Relaxed surfaces of Sc2GeS4 (Pnma)

Miller indices refer to the conventional cell with roughly a = 11.8 Å, b = 3.7 Å, c = 13.5 Å. A slab's termination, or an adsorbate's site, needn't be the most stable one. Unless it was free, the lattice is the bulk crystal's, which may come from another functional.

A (100) slab (4 Ge, 16 S and 8 Sc atoms), relaxed in r2SCAN:
28
Lattice="3.7181 0 0 0 13.4511 0 0 0 25.8606" pbc="T T F"
Ge 0.93 7.343 7.133
S 0.93 5.003 7.333
S 0.93 0.416 8.65
S 2.789 7.664 8.732
Sc 2.789 5.145 9.033
S 0.93 10.517 9.291
Sc 2.789 12.284 9.294
S 2.789 3.069 10.462
Sc 0.93 8.595 10.782
S 0.93 5.882 10.904
Sc 0.93 1.279 10.983
S 2.789 13.146 11.59
Ge 2.789 4.663 12.271
S 2.789 9.048 12.354
S 0.93 2.322 13.506
Ge 0.93 11.388 13.589
S 0.93 6.421 14.271
Sc 2.789 8.004 14.878
S 2.789 12.608 14.957
Sc 2.789 1.869 15.079
S 0.93 9.794 15.399
S 2.789 3.792 16.57
Sc 0.93 5.558 16.567
Sc 0.93 11.871 16.828
S 0.93 0.939 17.128
S 2.789 7.141 17.211
S 2.789 11.728 18.528
Ge 2.789 0.617 18.728

A (001) slab (4 Ge, 16 S and 8 Sc atoms), relaxed in r2SCAN with the first 14 atoms held:
28
Lattice="3.7181 0 0 0 11.8724 0 0 0 30.4795" pbc="T T F"
S 2.789 7.38 12.326
S 2.789 10.892 12.878
Sc 2.789 4.959 13.038
Sc 0.93 0.947 13.484
S 2.789 2.512 14.088
Ge 0.93 9.566 14.176
S 0.93 5.499 14.841
S 0.93 11.435 15.638
Ge 0.93 3.629 16.304
S 2.789 8.448 16.392
Sc 0.93 6.883 16.995
Sc 2.789 10.895 17.441
S 2.789 4.955 17.601
S 2.789 1.444 18.154
Ge 2.789 8.706 8.082
S 2.789 6.626 8.838
S 0.93 9.592 9.654
Sc 2.789 11.37 10.51
Sc 0.93 6.886 10.701
S 0.93 1.063 10.848
S 0.93 4.528 11.429
S 0.93 10.464 19.051
S 0.93 6.999 19.631
Sc 0.93 0.95 19.779
Sc 2.789 5.434 19.969
S 0.93 3.656 20.825
S 2.789 0.69 21.641
Ge 2.789 2.77 22.397
